Relaxed surfaces of Si5Fe6Be3Ga2 (P4/mmm)

Miller indices refer to the conventional cell with roughly a = 2.8 Å, c = 21.0 Å. A slab's termination, or an adsorbate's site, needn't be the most stable one. Unless it was free, the lattice is the bulk crystal's, which may come from another functional.

A (001) slab (3 Be, 6 Fe, 2 Ga and 5 Si atoms, net moment 0.3 μB), relaxed in PBEsol with the first 8 atoms held:
16
Lattice="2.8401 0 0 0 2.8401 0 0 0 33.2066" pbc="T T F"
Fe 1.42 1.42 12.085
Si 0 0 13.404
Fe 1.42 1.42 14.723
Be 0 0 15.779
Si 1.42 1.42 17.04
Fe 0 0 18.309
Ga 1.42 1.42 19.738
Si 0 0 21.433
Ga 1.42 1.42 6.995
Fe 0 0 8.524
Si 1.42 1.42 9.756
Be 0 0 11.03
Fe 1.42 1.42 22.466
Be 0 0 23.799
Fe 1.42 1.42 25.061
Si 0 0 26.143

A (110) slab (18 Be, 36 Fe, 12 Ga and 30 Si atoms, net moment 8.8 μB), relaxed in PBEsol:
96
Lattice="4.0166 0 0 0 20.7614 0 0 0 24.1814" pbc="T T F"
Ga 2.008 6.349 6.756
Si 0 8.14 6.822
Si 0 12.622 6.822
Ga 2.008 14.413 6.756
Si 0 0 7.081
Be 0 2.415 7.08
Si 2.008 3.602 7.102
Fe 0 4.86 7.115
Be 0 10.381 7.103
Fe 0 15.901 7.115
Si 2.008 17.159 7.102
Be 0 18.346 7.08
Fe 2.008 9.197 7.187
Fe 2.008 11.564 7.187
Fe 2.008 1.204 7.279
Fe 2.008 19.557 7.279
Ga 0 6.368 8.948
Ga 0 14.394 8.948
Si 2.008 7.987 9.029
Si 2.008 12.774 9.029
Fe 0 1.33 9.126
Si 0 3.683 9.089
Fe 2.008 4.926 9.096
Fe 0 9.025 9.057
Fe 0 11.737 9.057
Fe 2.008 15.835 9.096
Si 0 17.078 9.089
Fe 0 19.431 9.126
Be 2.008 2.408 9.15
Be 2.008 10.381 9.164
Be 2.008 18.354 9.15
Si 2.008 0 9.265
Si 0 0 11.107
Fe 2.008 1.347 11.126
Be 0 2.423 11.085
Si 2.008 3.697 11.097
Fe 0 4.953 11.088
Ga 2.008 6.363 11.064
Si 0 8.007 11.072
Fe 2.008 9.052 11.079
Be 0 10.381 11.051
Fe 2.008 11.71 11.079
Si 0 12.755 11.072
Ga 2.008 14.398 11.064
Fe 0 15.808 11.088
Si 2.008 17.064 11.097
Be 0 18.339 11.085
Fe 2.008 19.414 11.126
Si 2.008 0 13.074
Fe 0 1.347 13.055
Be 2.008 2.423 13.097
Si 0 3.697 13.084
Fe 2.008 4.953 13.093
Ga 0 6.363 13.117
Si 2.008 8.007 13.109
Fe 0 9.052 13.103
Be 2.008 10.381 13.13
Fe 0 11.71 13.103
Si 2.008 12.755 13.109
Ga 0 14.398 13.117
Fe 2.008 15.808 13.093
Si 0 17.064 13.084
Be 2.008 18.339 13.097
Fe 0 19.414 13.055
Si 0 0 14.917
Be 0 2.408 15.031
Be 0 10.381 15.017
Be 0 18.354 15.031
Fe 2.008 1.33 15.055
Si 2.008 3.683 15.092
Fe 0 4.926 15.085
Fe 2.008 9.025 15.125
Fe 2.008 11.737 15.125
Fe 0 15.835 15.085
Si 2.008 17.078 15.092
Fe 2.008 19.431 15.055
Ga 2.008 6.368 15.233
Si 0 7.987 15.152
Si 0 12.774 15.152
Ga 2.008 14.394 15.233
Fe 0 1.204 16.902
Fe 0 19.557 16.902
Fe 0 9.197 16.995
Fe 0 11.564 16.995
Si 2.008 0 17.1
Be 2.008 2.415 17.101
Si 0 3.602 17.08
Fe 2.008 4.86 17.066
Be 2.008 10.381 17.078
Fe 2.008 15.901 17.066
Si 0 17.159 17.08
Be 2.008 18.346 17.101
Ga 0 6.349 17.426
Si 2.008 8.14 17.359
Si 2.008 12.622 17.359
Ga 0 14.413 17.426

A (112) slab (18 Be, 36 Fe, 12 Ga and 30 Si atoms, net moment 12 μB), relaxed in PBEsol:
96
Lattice="4.0166 0 0 0 21.1463 0 0 0 26.4048" pbc="T T F"
Ga 0 14.393 6.581
Fe 2.008 15.411 7.342
Si 0 16.677 7.638
Si 0 7.261 7.691
Be 2.008 17.782 7.836
Fe 2.008 8.302 8.349
Be 0 9.408 8.349
Fe 0 18.91 8.297
Si 2.008 20.108 8.306
Ga 0 4.892 8.421
Si 0 11.63 8.475
Ga 2.008 13.308 8.452
Fe 2.008 10.537 8.643
Fe 0 0.1 8.769
Be 2.008 1.323 8.788
Si 0 2.47 9.093
Fe 2.008 3.771 9.327
Fe 0 14.892 9.252
Si 2.008 16.048 9.529
Si 2.008 6.407 9.636
Be 0 17.305 9.867
Fe 0 7.761 9.981
Fe 2.008 18.375 10.058
Be 2.008 9.015 10.463
Fe 0 10.365 10.486
Si 0 19.637 10.466
Fe 2.008 20.975 10.577
Si 2.008 11.419 10.673
Ga 0 13.009 10.786
Be 0 0.889 10.86
Si 2.008 2.134 11.008
Fe 2.008 14.361 11.176
Fe 0 3.3 11.292
Ga 2.008 4.697 11.47
Si 0 15.608 11.465
Si 0 6.268 11.655
Be 2.008 16.889 11.718
Fe 2.008 7.317 11.936
Fe 0 17.927 11.994
Be 0 8.64 12.209
Si 2.008 19.258 12.249
Fe 2.008 9.987 12.494
Fe 0 20.572 12.548
Be 2.008 0.5 12.725
Si 0 11.011 12.657
Ga 2.008 12.608 12.931
Si 0 1.737 13.024
Fe 0 13.988 13.149
Fe 2.008 2.963 13.256
Si 2.008 15.213 13.381
Ga 0 4.343 13.474
Si 2.008 5.94 13.747
Be 0 16.45 13.68
Fe 0 6.963 13.911
Fe 2.008 17.525 13.857
Be 2.008 8.31 14.196
Si 0 18.838 14.156
Fe 2.008 20.17 14.411
Fe 0 9.634 14.469
Be 0 0.061 14.687
Si 2.008 10.682 14.75
Si 2.008 1.343 14.94
Ga 0 12.253 14.934
Fe 2.008 13.65 15.113
Fe 0 2.59 15.229
Si 0 14.816 15.397
Be 2.008 16.062 15.545
Ga 2.008 3.941 15.619
Si 0 5.531 15.732
Fe 0 17.122 15.828
Fe 2.008 6.585 15.919
Be 0 7.935 15.941
Si 2.008 18.46 15.939
Fe 0 19.722 16.347
Fe 2.008 9.189 16.424
Be 2.008 20.791 16.537
Si 0 10.543 16.769
Si 0 0.903 16.876
Fe 0 13.18 17.078
Fe 2.008 2.058 17.153
Si 2.008 14.48 17.312
Be 0 15.628 17.617
Fe 2.008 16.85 17.636
Fe 0 6.413 17.762
Si 2.008 5.321 17.929
Ga 0 3.642 17.953
Ga 2.008 12.059 17.984
Be 2.008 7.542 18.055
Fe 0 8.648 18.055
Si 0 17.989 18.098
Fe 2.008 19.187 18.108
Be 0 20.315 18.569
Si 2.008 9.69 18.714
Si 2.008 0.273 18.766
Fe 0 1.54 19.062
Ga 2.008 2.557 19.824
